Relaxed surfaces of SnSb3Sc4 (Pm-3m)

Miller indices refer to the conventional cell with roughly a = 5.9 Å. A slab's termination, or an adsorbate's site, needn't be the most stable one. Unless it was free, the lattice is the bulk crystal's, which may come from another functional.

A (100) slab (9 Sb, 12 Sc and 3 Sn atoms), relaxed in r2SCAN with the first 8 atoms held:
24
Lattice="5.8872 0 0 0 5.8872 0 0 0 29.6179" pbc="T T F"
Sn 0 0 13.337
Sc 2.944 0 13.337
Sc 0 2.944 13.337
Sb 2.944 2.944 13.337
Sc 0 0 16.281
Sb 2.944 0 16.281
Sb 0 2.944 16.281
Sc 2.944 2.944 16.281
Sn 0 0 7.349
Sb 2.944 2.944 7.304
Sc 2.944 0 7.556
Sc 0 2.944 7.556
Sc 2.944 2.944 10.336
Sc 0 0 10.366
Sb 2.944 0 10.429
Sb 0 2.944 10.429
Sn 0 0 19.173
Sb 2.944 2.944 19.197
Sc 2.944 0 19.277
Sc 0 2.944 19.277
Sc 0 0 22.05
Sc 2.944 2.944 22.046
Sb 2.944 0 22.29
Sb 0 2.944 22.29

A (310) slab (18 Sb, 24 Sc and 6 Sn atoms), relaxed in r2SCAN with the first 20 atoms held:
48
Lattice="5.8872 0 0 0 18.6169 0 0 0 27.9318" pbc="T T F"
Sc 0 4.654 12.104
Sb 2.944 4.654 12.104
Sc 0 13.963 12.104
Sb 2.944 13.963 12.104
Sn 0 1.862 13.035
Sc 2.944 1.862 13.035
Sb 0 11.17 13.035
Sc 2.944 11.17 13.035
Sc 0 8.378 13.966
Sb 2.944 8.378 13.966
Sc 0 17.686 13.966
Sb 2.944 17.686 13.966
Sb 0 5.585 14.897
Sc 2.944 5.585 14.897
Sn 0 14.893 14.897
Sc 2.944 14.893 14.897
Sc 0 2.793 15.828
Sb 2.944 2.793 15.828
Sc 0 12.101 15.828
Sb 2.944 12.101 15.828
Sn 0 18.436 7.479
Sc 2.944 18.314 7.751
Sb 2.944 15.543 8.242
Sc 0 15.7 8.517
Sn 0 12.898 9.263
Sc 2.944 12.921 9.448
Sb 2.944 10.113 10.119
Sb 2.944 1.001 10.221
Sc 0 0.742 10.305
Sc 0 10.195 10.343
Sn 0 7.384 11.076
Sc 2.944 16.727 11.122
Sb 0 16.688 11.23
Sc 2.944 7.434 11.279
Sc 2.944 -0.002 16.641
Sn 0 9.384 16.661
Sc 2.944 9.323 16.782
Sb 0 0.076 16.862
Sc 0 15.858 17.594
Sb 2.944 6.456 17.688
Sc 0 6.75 17.712
Sb 2.944 15.936 17.773
Sc 2.944 13.131 18.47
Sb 0 13.152 18.682
Sc 0 10.3 19.399
Sb 2.944 10.487 19.619
Sc 2.944 7.756 20.154
Sb 0 7.575 20.517
